Relaxed structures from a DFT study of atomic Ru adsorbed on Ru(0001) precovered with 5.9 P per nm²

They can include metastable forms and reference structures, such as a clean host or a free molecule. Learned potentials proposed many of the starting structures, and made any amorphous part.

A slab (P6Ru65), relaxed in rev-vdW-DF2 with the first 32 atoms held:
71
Lattice="10.8425 0 0 -5.4212 9.3898 0 0 0 22.5" pbc="T T F"
Ru 0 1.565 6
Ru 2.711 1.565 6
Ru 5.421 1.565 6
Ru 8.132 1.565 6
Ru -1.355 3.912 6
Ru 1.355 3.912 6
Ru 4.066 3.912 6
Ru 6.777 3.912 6
Ru -2.711 6.26 6
Ru 0 6.26 6
Ru 2.711 6.26 6
Ru 5.421 6.26 6
Ru -4.066 8.607 6
Ru -1.355 8.607 6
Ru 1.355 8.607 6
Ru 4.066 8.607 6
Ru 1.355 0.783 8.138
Ru 4.066 0.783 8.138
Ru 6.777 0.783 8.138
Ru 9.487 0.783 8.138
Ru 0 3.13 8.138
Ru 2.711 3.13 8.138
Ru 5.421 3.13 8.138
Ru 8.132 3.13 8.138
Ru -1.355 5.477 8.138
Ru 1.355 5.477 8.138
Ru 4.066 5.477 8.138
Ru 6.777 5.477 8.138
Ru -2.711 7.825 8.138
Ru 0 7.825 8.138
Ru 2.711 7.825 8.138
Ru 5.421 7.825 8.138
Ru 5.435 1.552 10.23
Ru -2.705 6.235 10.244
Ru -4.052 8.605 10.205
Ru -0.004 1.564 10.279
Ru 2.733 1.582 10.253
Ru 8.139 1.563 10.255
Ru -1.335 3.907 10.258
Ru 1.349 3.893 10.29
Ru 4.086 3.928 10.283
Ru 6.778 3.909 10.258
Ru 5.428 6.227 10.267
Ru 0.007 6.278 10.294
Ru 2.715 6.256 10.25
Ru -1.322 8.6 10.28
Ru 1.337 8.591 10.303
Ru 4.05 8.616 10.253
Ru 1.427 0.742 12.314
Ru 2.759 3.161 12.329
Ru -2.777 7.791 12.326
Ru 5.414 7.878 12.296
Ru 9.444 0.749 12.396
Ru 4.054 0.835 12.373
Ru 6.795 0.832 12.382
Ru -0.007 3.121 12.426
Ru 5.348 3.058 12.389
Ru 8.175 3.104 12.365
Ru -1.383 5.422 12.367
Ru 1.413 5.407 12.385
Ru 4.025 5.49 12.406
Ru 2.752 7.802 12.367
Ru 6.819 5.481 12.47
Ru -0.033 7.817 12.664
P 0.091 1.278 14.111
P 6.797 3.708 14.068
P 0.005 5.894 14.117
P 1.625 8.747 14.111
P 5.528 6.545 14.151
P -1.858 8.866 14.174
Ru -4.164 8.63 14.485

A slab (P6Ru65), relaxed in rev-vdW-DF2 with the first 32 atoms held:
71
Lattice="10.8425 0 0 -5.4212 9.3898 0 0 0 22.5" pbc="T T F"
Ru 0 1.565 6
Ru 2.711 1.565 6
Ru 5.421 1.565 6
Ru 8.132 1.565 6
Ru -1.355 3.912 6
Ru 1.355 3.912 6
Ru 4.066 3.912 6
Ru 6.777 3.912 6
Ru -2.711 6.26 6
Ru 0 6.26 6
Ru 2.711 6.26 6
Ru 5.421 6.26 6
Ru -4.066 8.607 6
Ru -1.355 8.607 6
Ru 1.355 8.607 6
Ru 4.066 8.607 6
Ru 1.355 0.783 8.138
Ru 4.066 0.783 8.138
Ru 6.777 0.783 8.138
Ru 9.487 0.783 8.138
Ru 0 3.13 8.138
Ru 2.711 3.13 8.138
Ru 5.421 3.13 8.138
Ru 8.132 3.13 8.138
Ru -1.355 5.477 8.138
Ru 1.355 5.477 8.138
Ru 4.066 5.477 8.138
Ru 6.777 5.477 8.138
Ru -2.711 7.825 8.138
Ru 0 7.825 8.138
Ru 2.711 7.825 8.138
Ru 5.421 7.825 8.138
Ru 0.014 1.574 10.246
Ru 5.426 1.566 10.212
Ru 8.121 1.582 10.239
Ru 4.083 3.902 10.24
Ru -2.717 6.251 10.223
Ru 4.083 8.602 10.227
Ru 2.708 1.563 10.278
Ru -1.333 3.913 10.27
Ru 1.352 3.894 10.277
Ru 6.774 3.918 10.272
Ru 2.701 6.249 10.254
Ru 5.432 6.245 10.281
Ru 0.012 6.273 10.289
Ru -4.05 8.607 10.267
Ru -1.334 8.587 10.293
Ru 1.338 8.601 10.285
Ru 6.767 0.838 12.348
Ru 9.421 0.775 12.292
Ru 2.749 3.167 12.328
Ru 2.774 7.821 12.348
Ru 4.047 0.814 12.386
Ru -0.009 3.139 12.426
Ru 5.337 3.071 12.377
Ru 8.184 3.112 12.367
Ru 1.405 5.398 12.385
Ru -1.397 5.457 12.364
Ru 4.008 5.453 12.379
Ru 6.812 5.57 12.414
Ru -2.722 7.822 12.388
Ru 5.419 7.838 12.394
Ru 1.41 0.737 12.459
Ru 0.02 7.838 12.558
P 6.779 3.875 13.995
P -0.136 1.404 14.102
P -0.02 6.006 14.083
P 1.587 8.837 14.145
P 4.491 6.735 14.234
P -2.547 9.304 14.16
Ru 3.863 8.871 14.533

A slab (P6Ru65), relaxed in rev-vdW-DF2 with the first 32 atoms held:
71
Lattice="10.8425 0 0 -5.4212 9.3898 0 0 0 22.5" pbc="T T F"
Ru 0 1.565 6
Ru 2.711 1.565 6
Ru 5.421 1.565 6
Ru 8.132 1.565 6
Ru -1.355 3.912 6
Ru 1.355 3.912 6
Ru 4.066 3.912 6
Ru 6.777 3.912 6
Ru -2.711 6.26 6
Ru 0 6.26 6
Ru 2.711 6.26 6
Ru 5.421 6.26 6
Ru -4.066 8.607 6
Ru -1.355 8.607 6
Ru 1.355 8.607 6
Ru 4.066 8.607 6
Ru 1.355 0.783 8.138
Ru 4.066 0.783 8.138
Ru 6.777 0.783 8.138
Ru 9.487 0.783 8.138
Ru 0 3.13 8.138
Ru 2.711 3.13 8.138
Ru 5.421 3.13 8.138
Ru 8.132 3.13 8.138
Ru -1.355 5.477 8.138
Ru 1.355 5.477 8.138
Ru 4.066 5.477 8.138
Ru 6.777 5.477 8.138
Ru -2.711 7.825 8.138
Ru 0 7.825 8.138
Ru 2.711 7.825 8.138
Ru 5.421 7.825 8.138
Ru 0.015 1.57 10.25
Ru 5.41 1.565 10.226
Ru 8.135 1.562 10.223
Ru 4.083 3.915 10.25
Ru -2.724 6.251 10.239
Ru 2.706 6.266 10.244
Ru 4.086 8.586 10.241
Ru 2.7 1.556 10.293
Ru -1.325 3.936 10.251
Ru 1.354 3.898 10.255
Ru 6.758 3.926 10.277
Ru 5.441 6.242 10.28
Ru 0.007 6.276 10.29
Ru -4.054 8.622 10.271
Ru -1.335 8.594 10.297
Ru 1.351 8.588 10.285
Ru 9.443 0.736 12.314
Ru 6.769 0.846 12.325
Ru 8.2 3.115 12.32
Ru 2.752 3.162 12.324
Ru 4.033 0.799 12.384
Ru 5.357 3.07 12.386
Ru 0.006 3.186 12.392
Ru 1.422 5.405 12.386
Ru 3.978 5.447 12.386
Ru -1.408 5.467 12.365
Ru -2.718 7.844 12.384
Ru 2.77 7.821 12.377
Ru 5.417 7.848 12.352
Ru 1.355 0.754 12.521
Ru 6.834 5.451 12.509
Ru 0.026 7.871 12.547
P -0.313 1.67 14.122
P 6.833 3.452 14.143
P -0.014 6.06 14.063
P 5.29 6.35 14.059
P 1.738 8.884 14.157
P -2.568 9.308 14.165
Ru 8.19 1.567 14.494

A slab (P6Ru65), relaxed in rev-vdW-DF2 with the first 32 atoms held:
71
Lattice="10.8425 0 0 -5.4212 9.3898 0 0 0 22.5" pbc="T T F"
Ru 0 1.565 6
Ru 2.711 1.565 6
Ru 5.421 1.565 6
Ru 8.132 1.565 6
Ru -1.355 3.912 6
Ru 1.355 3.912 6
Ru 4.066 3.912 6
Ru 6.777 3.912 6
Ru -2.711 6.26 6
Ru 0 6.26 6
Ru 2.711 6.26 6
Ru 5.421 6.26 6
Ru -4.066 8.607 6
Ru -1.355 8.607 6
Ru 1.355 8.607 6
Ru 4.066 8.607 6
Ru 1.355 0.783 8.138
Ru 4.066 0.783 8.138
Ru 6.777 0.783 8.138
Ru 9.487 0.783 8.138
Ru 0 3.13 8.138
Ru 2.711 3.13 8.138
Ru 5.421 3.13 8.138
Ru 8.132 3.13 8.138
Ru -1.355 5.477 8.138
Ru 1.355 5.477 8.138
Ru 4.066 5.477 8.138
Ru 6.777 5.477 8.138
Ru -2.711 7.825 8.138
Ru 0 7.825 8.138
Ru 2.711 7.825 8.138
Ru 5.421 7.825 8.138
Ru 5.429 1.561 10.21
Ru 8.118 1.582 10.248
Ru -2.723 6.245 10.238
Ru 4.076 8.608 10.209
Ru 0.012 1.57 10.252
Ru 2.712 1.567 10.273
Ru -1.33 3.914 10.268
Ru 1.347 3.89 10.284
Ru 4.085 3.909 10.252
Ru 6.772 3.924 10.282
Ru 2.701 6.243 10.251
Ru 5.433 6.231 10.275
Ru 0.006 6.274 10.293
Ru -4.035 8.613 10.259
Ru -1.332 8.59 10.291
Ru 1.339 8.606 10.281
Ru 9.425 0.761 12.313
Ru 2.751 3.167 12.331
Ru 2.78 7.807 12.32
Ru 5.418 7.886 12.316
Ru 4.053 0.806 12.38
Ru 6.774 0.823 12.362
Ru -0.01 3.119 12.426
Ru 5.348 3.059 12.384
Ru 8.179 3.119 12.366
Ru 1.41 5.394 12.383
Ru 3.989 5.447 12.392
Ru -1.407 5.451 12.374
Ru -2.71 7.828 12.378
Ru 1.419 0.738 12.461
Ru 6.792 5.547 12.502
Ru 0.032 7.844 12.551
P 6.79 3.768 14.041
P -0.132 1.313 14.13
P -0.014 6.025 14.074
P 1.749 8.825 14.149
P 5.034 6.559 14.154
P -2.53 9.301 14.159
Ru 4.061 8.669 14.495

A slab (P6Ru65), relaxed in rev-vdW-DF2 with the first 32 atoms held:
71
Lattice="10.8425 0 0 -5.4212 9.3898 0 0 0 22.5" pbc="T T F"
Ru 0 1.565 6
Ru 2.711 1.565 6
Ru 5.421 1.565 6
Ru 8.132 1.565 6
Ru -1.355 3.912 6
Ru 1.355 3.912 6
Ru 4.066 3.912 6
Ru 6.777 3.912 6
Ru -2.711 6.26 6
Ru 0 6.26 6
Ru 2.711 6.26 6
Ru 5.421 6.26 6
Ru -4.066 8.607 6
Ru -1.355 8.607 6
Ru 1.355 8.607 6
Ru 4.066 8.607 6
Ru 1.355 0.783 8.138
Ru 4.066 0.783 8.138
Ru 6.777 0.783 8.138
Ru 9.487 0.783 8.138
Ru 0 3.13 8.138
Ru 2.711 3.13 8.138
Ru 5.421 3.13 8.138
Ru 8.132 3.13 8.138
Ru -1.355 5.477 8.138
Ru 1.355 5.477 8.138
Ru 4.066 5.477 8.138
Ru 6.777 5.477 8.138
Ru -2.711 7.825 8.138
Ru 0 7.825 8.138
Ru 2.711 7.825 8.138
Ru 5.421 7.825 8.138
Ru 8.141 1.541 10.238
Ru 5.43 1.565 10.239
Ru -1.331 3.891 10.245
Ru 6.772 3.883 10.249
Ru -2.71 6.251 10.182
Ru 5.401 6.266 10.249
Ru 4.068 8.619 10.229
Ru 0.009 1.562 10.254
Ru 2.712 1.57 10.293
Ru 1.365 3.912 10.28
Ru 4.1 3.919 10.309
Ru 0.017 6.268 10.282
Ru 2.706 6.257 10.283
Ru -4.059 8.623 10.27
Ru -1.336 8.611 10.289
Ru 1.353 8.604 10.271
Ru 8.183 3.087 12.331
Ru 2.76 3.172 12.344
Ru -1.425 5.442 12.322
Ru 6.804 5.504 12.295
Ru 5.402 7.863 12.335
Ru 9.441 0.747 12.392
Ru 4.045 0.815 12.403
Ru 6.779 0.828 12.365
Ru 5.421 3.1 12.426
Ru 0.012 3.189 12.382
Ru 1.358 5.429 12.431
Ru 4.027 5.474 12.435
Ru -2.714 7.826 12.389
Ru 2.768 7.819 12.387
Ru 1.414 0.745 12.48
Ru -0.008 7.819 12.486
P -0.087 1.626 14.052
P 7.096 3.969 14.117
P 5.573 6.444 14.112
P 1.506 8.726 14.08
P -0.304 6.161 14.168
P -2.57 9.271 14.185
Ru -2.826 6.108 14.479

A slab (P6Ru64), relaxed in rev-vdW-DF2 with the first 32 atoms held:
70
Lattice="10.8425 0 0 -5.4212 9.3898 0 0 0 22.5" pbc="T T F"
Ru 0 1.565 6
Ru 2.711 1.565 6
Ru 5.421 1.565 6
Ru 8.132 1.565 6
Ru -1.355 3.912 6
Ru 1.355 3.912 6
Ru 4.066 3.912 6
Ru 6.777 3.912 6
Ru -2.711 6.26 6
Ru 0 6.26 6
Ru 2.711 6.26 6
Ru 5.421 6.26 6
Ru -4.066 8.607 6
Ru -1.355 8.607 6
Ru 1.355 8.607 6
Ru 4.066 8.607 6
Ru 1.355 0.783 8.138
Ru 4.066 0.783 8.138
Ru 6.777 0.783 8.138
Ru 9.487 0.783 8.138
Ru 0 3.13 8.138
Ru 2.711 3.13 8.138
Ru 5.421 3.13 8.138
Ru 8.132 3.13 8.138
Ru -1.355 5.477 8.138
Ru 1.355 5.477 8.138
Ru 4.066 5.477 8.138
Ru 6.777 5.477 8.138
Ru -2.711 7.825 8.138
Ru 0 7.825 8.138
Ru 2.711 7.825 8.138
Ru 5.421 7.825 8.138
Ru 5.436 1.563 10.226
Ru 4.081 3.9 10.24
Ru -2.713 6.251 10.214
Ru -4.058 8.612 10.242
Ru 0.003 1.559 10.252
Ru 2.704 1.561 10.286
Ru 8.135 1.557 10.252
Ru -1.347 3.914 10.26
Ru 1.359 3.897 10.258
Ru 6.773 3.909 10.267
Ru 5.429 6.246 10.27
Ru 0.011 6.268 10.271
Ru 2.703 6.273 10.263
Ru -1.345 8.593 10.28
Ru 1.347 8.606 10.258
Ru 4.079 8.612 10.267
Ru 2.755 3.169 12.323
Ru 4.045 0.811 12.395
Ru 6.78 0.817 12.373
Ru 9.438 0.782 12.38
Ru 5.333 3.069 12.377
Ru 8.182 3.096 12.382
Ru 0 3.197 12.387
Ru 1.395 5.405 12.387
Ru -1.397 5.461 12.357
Ru 4.008 5.482 12.37
Ru 6.817 5.563 12.389
Ru -2.746 7.824 12.383
Ru 5.414 7.777 12.377
Ru 1.401 0.738 12.453
Ru 0.002 7.818 12.478
Ru 2.776 7.831 12.457
P -0.08 1.628 14.045
P 6.758 3.895 13.986
P -0.029 6.04 14.081
P 1.39 8.755 14.121
P 4.187 6.954 14.156
P -2.585 9.301 14.154
